Relaxed structures: P42/mnm GeO2(100) on F-43m AlAs(100)

8 cells of GeO2(100) on 6 of AlAs(100), with [001] along [001]; the film is strained by −1.5% and −3.4% in the plane and +2.6% along its normal. The learned potential PET-MAD placed the film on the substrate, for up to three pairs of terminations. DFT then relaxed up to 6 Å on each side of the interface, with the rest of the substrate held and the rest of the film rigid, and the same atoms of each slab alone.

The interface (42 Al, 42 As, 64 Ge and 128 O atoms), relaxed in r2SCAN+rVV10:
276
Lattice="4.0073 4.0073 0 -12.0219 12.0219 0 0 0 51.84" pbc="T T F"
As -2.001 3.984 6.79
As -6.008 7.992 6.79
As -10.015 11.999 6.79
Al -3.483 4.006 8.583
Al -0.526 4.009 8.587
Al -7.49 8.014 8.583
Al -4.533 8.017 8.587
Al -11.498 12.021 8.583
Al -8.54 12.024 8.587
As 0.004 2.005 9.899
As -4.003 6.012 9.899
As 0 6.012 9.902
As -8.011 10.02 9.899
As -4.007 10.019 9.902
As -8.015 14.026 9.902
Al 2.004 2.027 11.33
Al -2.004 6.035 11.33
Al 2.005 5.987 11.328
Al -6.011 10.042 11.33
Al -2.003 9.994 11.328
Al -6.01 14.001 11.328
As -2.004 4.007 12.74
As 2.004 4.007 12.74
As -6.011 8.015 12.74
As -2.004 8.015 12.74
As -10.018 12.022 12.74
As -6.011 12.022 12.74
Al 0 0 14.157
Al -4.007 4.007 14.157
Al 0 4.007 14.157
Al -8.015 8.015 14.157
Al -4.007 8.015 14.157
Al -8.015 12.022 14.157
As 0 2.004 15.573
As -4.007 6.011 15.573
As 0 6.011 15.573
As -8.015 10.018 15.573
As -4.007 10.018 15.573
As -8.015 14.026 15.573
Al -2.004 2.004 16.99
Al 2.004 2.004 16.99
Al -6.011 6.011 16.99
Al -2.004 6.011 16.99
Al -10.018 10.018 16.99
Al -6.011 10.018 16.99
As -2.004 4.007 18.407
As 2.004 4.007 18.407
As -6.011 8.015 18.407
As -2.004 8.015 18.407
As -10.018 12.022 18.407
As -6.011 12.022 18.407
Al 0 0 19.824
Al -4.007 4.007 19.824
Al 0 4.007 19.824
Al -8.015 8.015 19.824
Al -4.007 8.015 19.824
Al -8.015 12.022 19.824
As -0.057 2.026 21.213
As 0.013 6.027 21.223
As -7.884 9.982 21.249
As -4.068 10.005 21.235
As -7.974 14.028 21.223
As -3.972 5.995 21.264
Al 1.971 2.03 22.564
Al -2.045 9.945 22.567
Al -5.908 13.896 22.596
Al -2.032 2.125 22.692
Al -1.933 5.898 22.684
Al -5.951 10.106 22.856
As -9.859 11.954 23.789
As 1.945 4.095 23.928
As -6.266 7.868 24.016
As -1.924 7.939 23.975
As -1.925 4.05 24.329
As -6.167 12.119 24.326
Al -7.95 15.544 25
Al -4.095 4.691 25.301
Al 0.235 3.619 25.576
Al -8.633 13.157 25.578
Al -8.106 8.212 25.665
As -5.185 6.83 25.89
Al -3.139 7.888 26.062
As 0.912 1.395 26.184
As -6.73 10.126 26.596
O -3.441 9.365 26.829
O -4.148 4.393 27.155
O 0.338 4.078 27.339
O -2.316 6.701 27.273
O -10.278 10.497 27.264
O -8.269 12.646 27.274
O -4.053 11.727 27.421
O -1.759 1.903 27.529
Ge -8.616 10.866 27.985
Ge -0.033 2.156 28.204
Ge -6.182 8.276 28.183
Ge -3.984 10.151 28.298
Ge 1.838 4.407 28.377
Ge -2.951 5.226 28.371
Ge -0.94 7.214 28.403
Ge -6.98 13.309 28.426
O 1.626 2.693 29.039
O -6.379 6.601 29.05
O -0.435 0.554 29.11
O -1.304 5.556 29.112
O -4.444 8.553 29.072
O -3.347 3.595 29.202
O -9.326 9.555 29.211
O -7.342 11.638 29.211
O -3.895 6.12 29.649
O -1.901 8.144 29.643
O -9.93 12.179 29.702
O -7.901 14.151 29.716
O -0.867 3.1 29.772
O -6.89 9.066 29.776
O -4.861 11.014 29.784
O 1.099 5.118 29.858
Ge -5.531 5.751 30.547
Ge -3.547 7.758 30.546
Ge -11.5 11.778 30.534
Ge -9.545 13.744 30.524
Ge -2.472 2.718 30.635
Ge -0.49 4.687 30.647
Ge -8.509 8.692 30.601
Ge -6.516 10.717 30.592
O 0.837 1.396 31.397
O 2.878 3.353 31.388
O -2.143 4.373 31.413
O -0.146 6.365 31.417
O -5.134 7.338 31.376
O -3.128 9.355 31.36
O -6.106 12.325 31.448
O -8.112 10.317 31.452
O -1.652 1.863 32.042
O -4.636 4.851 31.965
O -2.637 6.856 31.962
O -7.614 7.817 32.002
O -5.616 9.828 32.009
O -10.646 10.859 31.993
O -8.638 12.864 31.991
O 0.358 3.866 32.05
Ge -0.007 2.221 32.835
Ge 1.997 4.225 32.835
Ge -3.012 5.227 32.835
Ge -1.009 7.23 32.835
Ge -6.018 8.232 32.835
Ge -4.014 10.236 32.835
Ge -9.023 11.238 32.835
Ge -7.019 13.241 32.835
O -0.402 0.617 33.685
O 1.601 2.62 33.685
O -3.408 3.622 33.685
O -1.404 5.626 33.685
O -6.413 6.628 33.685
O -4.41 8.631 33.685
O -9.419 9.633 33.685
O -7.415 11.637 33.685
O -0.903 3.122 34.243
O 1.1 5.125 34.243
O -3.909 6.127 34.243
O -1.905 8.131 34.243
O -6.914 9.133 34.243
O -4.911 11.136 34.243
O -9.92 12.138 34.243
O -7.916 14.142 34.243
Ge -2.512 2.721 35.093
Ge -0.508 4.725 35.093
Ge -5.517 5.726 35.093
Ge -3.513 7.73 35.093
Ge -8.523 8.732 35.093
Ge -6.519 10.736 35.093
Ge -11.528 11.737 35.093
Ge -9.524 13.741 35.093
O 0.888 1.323 35.941
O 2.892 3.326 35.941
O -2.117 4.328 35.941
O -0.114 6.332 35.941
O -5.123 7.334 35.941
O -3.119 9.337 35.941
O -8.128 10.339 35.941
O -6.124 12.343 35.941
O -1.617 1.824 36.501
O 0.387 3.828 36.501
O -4.622 4.83 36.501
O -2.618 6.833 36.501
O -7.628 7.835 36.501
O -5.624 9.839 36.501
O -10.633 10.841 36.501
O -8.629 12.845 36.501
Ge -0.007 2.221 37.349
Ge 1.997 4.225 37.349
Ge -3.012 5.227 37.349
Ge -1.009 7.23 37.349
Ge -6.018 8.232 37.349
Ge -4.014 10.236 37.349
Ge -9.023 11.238 37.349
Ge -7.019 13.241 37.349
O -0.402 0.617 38.199
O 1.601 2.62 38.199
O -3.408 3.622 38.199
O -1.404 5.626 38.199
O -6.413 6.628 38.199
O -4.41 8.631 38.199
O -9.419 9.633 38.199
O -7.415 11.637 38.199
O -0.903 3.122 38.757
O 1.1 5.125 38.757
O -3.909 6.127 38.757
O -1.905 8.131 38.757
O -6.914 9.133 38.757
O -4.911 11.136 38.757
O -9.92 12.138 38.757
O -7.916 14.142 38.757
Ge -2.512 2.721 39.606
Ge -0.508 4.725 39.606
Ge -5.517 5.726 39.606
Ge -3.513 7.73 39.606
Ge -8.523 8.732 39.606
Ge -6.519 10.736 39.606
Ge -11.528 11.737 39.606
Ge -9.524 13.741 39.606
O 0.874 1.339 40.432
O 2.878 3.343 40.432
O -2.131 4.345 40.432
O -0.127 6.349 40.432
O -5.137 7.35 40.432
O -3.133 9.354 40.432
O -8.142 10.356 40.432
O -6.138 12.36 40.432
O -1.627 1.84 41.041
O 0.377 3.844 41.041
O -4.632 4.846 41.041
O -2.629 6.85 41.041
O -7.638 7.851 41.041
O -5.634 9.855 41.041
O -10.643 10.857 41.041
O -8.64 12.861 41.041
Ge -0.003 2.219 41.862
Ge 2.001 4.223 41.862
Ge -3.008 5.225 41.862
Ge -1.005 7.229 41.862
Ge -6.014 8.23 41.862
Ge -4.01 10.234 41.862
Ge -9.019 11.236 41.862
Ge -7.016 13.239 41.862
O -0.337 0.55 42.646
O 1.667 2.553 42.646
O -3.342 3.555 42.646
O -1.338 5.559 42.646
O -6.348 6.561 42.646
O -4.344 8.564 42.646
O -9.353 9.566 42.646
O -7.349 11.57 42.646
O -0.79 3.01 43.359
O 1.213 5.013 43.359
O -3.796 6.015 43.359
O -1.792 8.019 43.359
O -6.801 9.021 43.359
O -4.798 11.024 43.359
O -9.807 12.026 43.359
O -7.803 14.03 43.359
Ge -2.559 2.773 44.11
Ge -0.556 4.776 44.11
Ge -5.565 5.778 44.11
Ge -3.561 7.782 44.11
Ge -8.57 8.784 44.11
Ge -6.566 10.787 44.11
Ge -11.576 11.789 44.11
Ge -9.572 13.793 44.11
O 1.059 1.158 45.08
O 3.063 3.162 45.08
O -1.946 4.164 45.08
O 0.057 6.168 45.08
O -4.952 7.169 45.08
O -2.948 9.173 45.08
O -7.957 10.175 45.08
O -5.954 12.178 45.08

The strained slab of P42/mnm GeO2(100) alone (64 Ge and 128 O atoms), relaxed in r2SCAN+rVV10:
192
Lattice="4.0073 4.0073 0 -12.0219 12.0219 0 0 0 32" pbc="T T F"
O -1.386 1.602 7.151
O 0.62 3.602 7.156
O -4.39 4.607 7.154
O -2.386 6.61 7.154
O -7.394 7.611 7.155
O -5.394 9.616 7.152
O -10.399 10.616 7.154
O -8.398 12.621 7.152
Ge 0.012 2.204 8.115
Ge 2.018 4.211 8.115
Ge -2.992 5.212 8.117
Ge -0.989 7.216 8.116
Ge -5.996 8.219 8.116
Ge -3.996 10.221 8.115
Ge -9.002 11.224 8.116
Ge -7 13.226 8.115
O -0.22 0.435 8.87
O 1.781 2.442 8.868
O -3.226 3.442 8.868
O -1.221 5.445 8.867
O -6.234 6.448 8.867
O -4.226 8.452 8.87
O -9.239 9.454 8.867
O -7.233 11.457 8.868
O -0.762 2.982 9.58
O 1.239 4.985 9.581
O -3.77 5.99 9.581
O -1.767 7.996 9.58
O -6.774 8.993 9.582
O -4.772 10.998 9.58
O -9.781 12.001 9.58
O -7.778 14.006 9.579
Ge -2.434 2.65 10.358
Ge -0.432 4.654 10.359
Ge -5.44 5.658 10.359
Ge -3.436 7.66 10.361
Ge -8.446 8.662 10.358
Ge -6.442 10.665 10.359
Ge -11.451 11.668 10.361
Ge -9.448 13.671 10.358
O 0.949 1.273 11.183
O 2.951 3.275 11.182
O -2.056 4.274 11.186
O -0.052 6.279 11.184
O -5.063 7.284 11.183
O -3.058 9.287 11.183
O -8.067 10.286 11.184
O -6.063 12.29 11.184
O -1.56 1.776 11.795
O 0.444 3.778 11.793
O -4.567 4.782 11.795
O -2.563 6.786 11.797
O -7.571 7.787 11.793
O -5.567 9.79 11.794
O -10.577 10.793 11.798
O -8.574 12.797 11.796
Ge 0.067 2.151 12.616
Ge 2.071 4.155 12.616
Ge -2.938 5.157 12.616
Ge -0.934 7.16 12.616
Ge -5.943 8.162 12.616
Ge -3.94 10.166 12.616
Ge -8.949 11.168 12.616
Ge -6.945 13.171 12.616
O -0.328 0.547 13.466
O 1.675 2.55 13.466
O -3.334 3.552 13.466
O -1.33 5.556 13.466
O -6.339 6.558 13.466
O -4.335 8.561 13.466
O -9.345 9.563 13.466
O -7.341 11.567 13.466
O -0.829 3.052 14.023
O 1.175 5.056 14.023
O -3.835 6.057 14.023
O -1.831 8.061 14.023
O -6.84 9.063 14.023
O -4.837 11.066 14.023
O -9.846 12.068 14.023
O -7.842 14.072 14.023
Ge -2.437 2.651 14.873
Ge -0.434 4.655 14.873
Ge -5.443 5.657 14.873
Ge -3.439 7.66 14.873
Ge -8.448 8.662 14.873
Ge -6.445 10.666 14.873
Ge -11.454 11.667 14.873
Ge -9.45 13.671 14.873
O 0.962 1.253 15.722
O 2.966 3.256 15.722
O -2.043 4.258 15.722
O -0.039 6.262 15.722
O -5.048 7.264 15.722
O -3.045 9.267 15.722
O -8.054 10.269 15.722
O -6.05 12.273 15.722
O -1.542 1.754 16.282
O 0.461 3.758 16.282
O -4.548 4.76 16.282
O -2.544 6.763 16.282
O -7.553 7.765 16.282
O -5.55 9.769 16.282
O -10.559 10.771 16.282
O -8.555 12.774 16.282
Ge 0.067 2.151 17.13
Ge 2.071 4.155 17.13
Ge -2.938 5.157 17.13
Ge -0.934 7.16 17.13
Ge -5.943 8.162 17.13
Ge -3.94 10.166 17.13
Ge -8.949 11.168 17.13
Ge -6.945 13.171 17.13
O -0.328 0.547 17.98
O 1.675 2.55 17.98
O -3.334 3.552 17.98
O -1.33 5.556 17.98
O -6.339 6.558 17.98
O -4.335 8.561 17.98
O -9.345 9.563 17.98
O -7.341 11.567 17.98
O -0.829 3.052 18.537
O 1.175 5.056 18.537
O -3.835 6.057 18.537
O -1.831 8.061 18.537
O -6.84 9.063 18.537
O -4.837 11.066 18.537
O -9.846 12.068 18.537
O -7.842 14.072 18.537
Ge -2.437 2.651 19.387
Ge -0.434 4.655 19.387
Ge -5.443 5.657 19.387
Ge -3.439 7.66 19.387
Ge -8.448 8.662 19.387
Ge -6.445 10.666 19.387
Ge -11.454 11.667 19.387
Ge -9.45 13.671 19.387
O 0.949 1.27 20.213
O 2.952 3.273 20.213
O -2.057 4.275 20.213
O -0.053 6.279 20.213
O -5.062 7.28 20.213
O -3.059 9.284 20.213
O -8.068 10.286 20.213
O -6.064 12.29 20.213
O -1.553 1.77 20.822
O 0.451 3.774 20.822
O -4.558 4.776 20.822
O -2.554 6.78 20.822
O -7.564 7.781 20.822
O -5.56 9.785 20.822
O -10.569 10.787 20.822
O -8.565 12.791 20.822
Ge 0.071 2.149 21.643
Ge 2.075 4.153 21.643
Ge -2.934 5.155 21.643
Ge -0.931 7.159 21.643
Ge -5.94 8.16 21.643
Ge -3.936 10.164 21.643
Ge -8.945 11.166 21.643
Ge -6.942 13.169 21.643
O -0.262 0.48 22.427
O 1.741 2.483 22.427
O -3.268 3.485 22.427
O -1.264 5.489 22.427
O -6.273 6.491 22.427
O -4.27 8.494 22.427
O -9.279 9.496 22.427
O -7.275 11.5 22.427
O -0.716 2.94 23.14
O 1.288 4.943 23.14
O -3.721 5.945 23.14
O -1.718 7.949 23.14
O -6.727 8.951 23.14
O -4.723 10.954 23.14
O -9.732 11.956 23.14
O -7.729 13.96 23.14
Ge -2.485 2.703 23.89
Ge -0.481 4.706 23.89
Ge -5.49 5.708 23.89
Ge -3.487 7.712 23.89
Ge -8.496 8.714 23.89
Ge -6.492 10.717 23.89
Ge -11.501 11.719 23.89
Ge -9.498 13.723 23.89
O -1.872 4.094 24.861
O 0.132 6.098 24.861
O -4.878 7.099 24.861
O -2.874 9.103 24.861
O -7.883 10.105 24.861
O -5.879 12.108 24.861
O -10.889 13.11 24.861
O -8.885 15.114 24.861

The interface (42 Al, 42 As, 64 Ge and 128 O atoms), relaxed in r2SCAN+rVV10:
276
Lattice="4.0073 4.0073 0 -12.0219 12.0219 0 0 0 51.2" pbc="T T F"
As -2.002 3.728 6.805
As 2.004 4.293 6.807
As -6.01 7.735 6.805
As -2.003 8.3 6.807
As -10.017 11.743 6.805
As -6.011 12.307 6.807
Al 2.007 2.007 6.984
Al -2.001 6.014 6.984
Al -6.008 10.021 6.984
Al -4.006 4.005 8.277
Al 0 4.005 8.277
Al -8.013 8.013 8.277
Al -4.008 8.012 8.277
Al -12.02 12.02 8.277
Al -8.015 12.019 8.277
As 0.015 2 9.727
As -3.993 6.007 9.727
As -0.015 6.009 9.727
As -8 10.014 9.727
As -4.022 10.016 9.727
As -8.03 14.023 9.727
Al -2.004 2.004 11.14
Al 2.004 2.004 11.14
Al -6.011 6.011 11.14
Al -2.004 6.011 11.14
Al -10.018 10.018 11.14
Al -6.011 10.018 11.14
As -2.004 4.007 12.556
As 2.004 4.007 12.556
As -6.011 8.015 12.556
As -2.004 8.015 12.556
As -10.018 12.022 12.556
As -6.011 12.022 12.556
Al 0 0 13.973
Al -4.007 4.007 13.973
Al 0 4.007 13.973
Al -8.015 8.015 13.973
Al -4.007 8.015 13.973
Al -8.015 12.022 13.973
As 0 2.004 15.39
As -4.007 6.011 15.39
As 0 6.011 15.39
As -8.015 10.018 15.39
As -4.007 10.018 15.39
As -8.015 14.026 15.39
Al -2.004 2.004 16.807
Al 2.004 2.004 16.807
Al -6.011 6.011 16.807
Al -2.004 6.011 16.807
Al -10.018 10.018 16.807
Al -6.011 10.018 16.807
As -2.004 4.007 18.224
As 2.004 4.007 18.224
As -6.011 8.015 18.224
As -2.004 8.015 18.224
As -10.018 12.022 18.224
As -6.011 12.022 18.224
Al -4.008 4.021 19.628
Al -8.017 8.025 19.63
Al -4.008 8.022 19.605
Al 0.002 3.959 19.66
Al -8.016 12.084 19.665
Al -8.013 16.025 19.691
As -4.07 6.048 21.02
As -0.018 6.007 20.988
As -8.036 10.049 21.003
As -3.968 10.003 21.01
As 0.048 1.978 21.154
As -8.034 14.053 21.186
Al -2.042 6.071 22.382
Al -6.001 9.963 22.361
Al -6.028 6.034 22.527
Al 1.955 6.009 22.459
Al -9.961 10.033 22.546
Al 2.008 2.01 22.731
As -2.47 4.069 23.721
As -5.585 11.932 23.75
As -6.328 8.082 23.933
As -1.811 7.995 23.955
As 1.981 4.137 24.088
As -9.947 11.923 24.206
Al -0.324 4.369 24.556
Al -4.08 8.091 24.594
Al -7.657 11.601 24.756
O -0.755 4.836 26.35
O -2.912 2.95 26.52
O -5.99 6.041 26.512
O -4.03 8.021 26.454
O -9.053 9.057 26.531
O -7.14 11.064 26.478
O 1.949 2.088 26.584
O 3.902 4.074 26.603
Ge -2.502 8.572 27.414
Ge -5.588 11.61 27.433
Ge -10.6 12.592 27.395
Ge -1.513 3.517 27.49
Ge 0.556 5.536 27.49
Ge -4.58 6.557 27.491
Ge -7.618 9.56 27.48
Ge -8.627 14.639 27.5
O -2.815 6.822 28.125
O -5.844 9.847 28.096
O -4.791 4.811 28.208
O -3.82 11.82 28.186
O -8.826 12.839 28.186
O -6.827 14.827 28.192
O -1.766 1.802 28.271
O 0.191 3.827 28.25
O -2.339 4.379 28.874
O -0.362 6.363 28.863
O -5.355 7.387 28.902
O -3.368 9.358 28.861
O -8.362 10.369 28.929
O -6.369 12.361 28.904
O 0.673 1.348 28.951
O 2.654 3.354 28.995
Ge 0.998 3.006 29.747
Ge -4.004 4.011 29.703
Ge -2.006 6.024 29.7
Ge -5.021 9.041 29.693
Ge -3.022 11.031 29.693
Ge -8.044 12.05 29.697
Ge -6.038 14.048 29.692
Ge -0.981 1.001 29.753
O 1.365 4.657 30.548
O -3.642 5.657 30.501
O -1.643 7.656 30.5
O -6.652 8.666 30.498
O -4.654 10.661 30.5
O -9.661 11.665 30.529
O -7.656 13.668 30.528
O -0.636 2.646 30.555
O -3.144 3.15 31.13
O -1.146 5.159 31.139
O -6.147 6.148 31.124
O -4.141 8.156 31.129
O -7.154 11.164 31.138
O -5.146 13.159 31.129
O -0.138 0.143 31.169
O 1.859 2.15 31.171
Ge -1.519 3.526 31.973
Ge 0.485 5.529 31.973
Ge -4.524 6.531 31.973
Ge -2.521 8.535 31.973
Ge -7.53 9.537 31.973
Ge -5.526 11.54 31.973
Ge -10.535 12.542 31.973
Ge -8.532 14.546 31.973
O -1.915 1.921 32.823
O 0.089 3.925 32.823
O -4.92 4.927 32.823
O -2.917 6.931 32.823
O -7.926 7.932 32.823
O -5.922 9.936 32.823
O -10.931 10.938 32.823
O -8.927 12.941 32.823
O 0.59 1.421 33.38
O 2.593 3.425 33.38
O -2.416 4.426 33.38
O -0.412 6.43 33.38
O -5.421 7.432 33.38
O -3.417 9.436 33.38
O -8.427 10.437 33.38
O -6.423 12.441 33.38
Ge -1.018 1.02 34.23
Ge 0.985 3.024 34.23
Ge -4.024 4.026 34.23
Ge -2.02 6.029 34.23
Ge -7.029 7.031 34.23
Ge -5.026 9.035 34.23
Ge -10.035 10.037 34.23
Ge -8.031 12.04 34.23
O -0.624 2.627 35.079
O 1.38 4.631 35.079
O -3.63 5.633 35.079
O -1.626 7.636 35.079
O -6.635 8.638 35.079
O -4.631 10.642 35.079
O -9.64 11.644 35.079
O -7.637 13.648 35.079
O -0.123 0.124 35.639
O 1.88 2.127 35.639
O -3.129 3.129 35.639
O -1.125 5.133 35.639
O -6.134 6.135 35.639
O -4.131 8.138 35.639
O -9.14 9.14 35.639
O -7.136 11.144 35.639
Ge -1.519 3.526 36.487
Ge 0.485 5.529 36.487
Ge -4.524 6.531 36.487
Ge -2.521 8.535 36.487
Ge -7.53 9.537 36.487
Ge -5.526 11.54 36.487
Ge -10.535 12.542 36.487
Ge -8.532 14.546 36.487
O -1.915 1.921 37.337
O 0.089 3.925 37.337
O -4.92 4.927 37.337
O -2.917 6.931 37.337
O -7.926 7.932 37.337
O -5.922 9.936 37.337
O -10.931 10.938 37.337
O -8.927 12.941 37.337
O 0.59 1.421 37.894
O 2.593 3.425 37.894
O -2.416 4.426 37.894
O -0.412 6.43 37.894
O -5.421 7.432 37.894
O -3.417 9.436 37.894
O -8.427 10.437 37.894
O -6.423 12.441 37.894
Ge -1.018 1.02 38.744
Ge 0.985 3.024 38.744
Ge -4.024 4.026 38.744
Ge -2.02 6.029 38.744
Ge -7.029 7.031 38.744
Ge -5.026 9.035 38.744
Ge -10.035 10.037 38.744
Ge -8.031 12.04 38.744
O -0.638 2.644 39.57
O 1.366 4.648 39.57
O -3.643 5.649 39.57
O -1.64 7.653 39.57
O -6.649 8.655 39.57
O -4.645 10.659 39.57
O -9.654 11.66 39.57
O -7.651 13.664 39.57
O -0.134 0.14 40.178
O 1.87 2.143 40.178
O -3.139 3.145 40.178
O -1.135 5.149 40.178
O -6.145 6.151 40.178
O -4.141 8.154 40.178
O -9.15 9.156 40.178
O -7.146 11.16 40.178
Ge -1.515 3.524 41
Ge 0.488 5.528 41
Ge -4.521 6.529 41
Ge -2.517 8.533 41
Ge -7.526 9.535 41
Ge -5.523 11.539 41
Ge -10.532 12.54 41
Ge -8.528 14.544 41
O -1.849 1.854 41.784
O 0.155 3.858 41.784
O -4.854 4.86 41.784
O -2.851 6.863 41.784
O -7.86 7.865 41.784
O -5.856 9.869 41.784
O -10.865 10.871 41.784
O -8.862 12.874 41.784
O 0.703 1.309 42.497
O 2.707 3.312 42.497
O -2.303 4.314 42.497
O -0.299 6.318 42.497
O -5.308 7.32 42.497
O -3.304 9.323 42.497
O -8.313 10.325 42.497
O -6.31 12.329 42.497
Ge -1.066 1.072 43.247
Ge 0.938 3.076 43.247
Ge -4.072 4.077 43.247
Ge -2.068 6.081 43.247
Ge -7.077 7.083 43.247
Ge -5.073 9.086 43.247
Ge -10.082 10.088 43.247
Ge -8.079 12.092 43.247
O -0.453 2.463 44.218
O 1.551 4.467 44.218
O -3.459 5.468 44.218
O -1.455 7.472 44.218
O -6.464 8.474 44.218
O -4.46 10.478 44.218
O -9.47 11.479 44.218
O -7.466 13.483 44.218
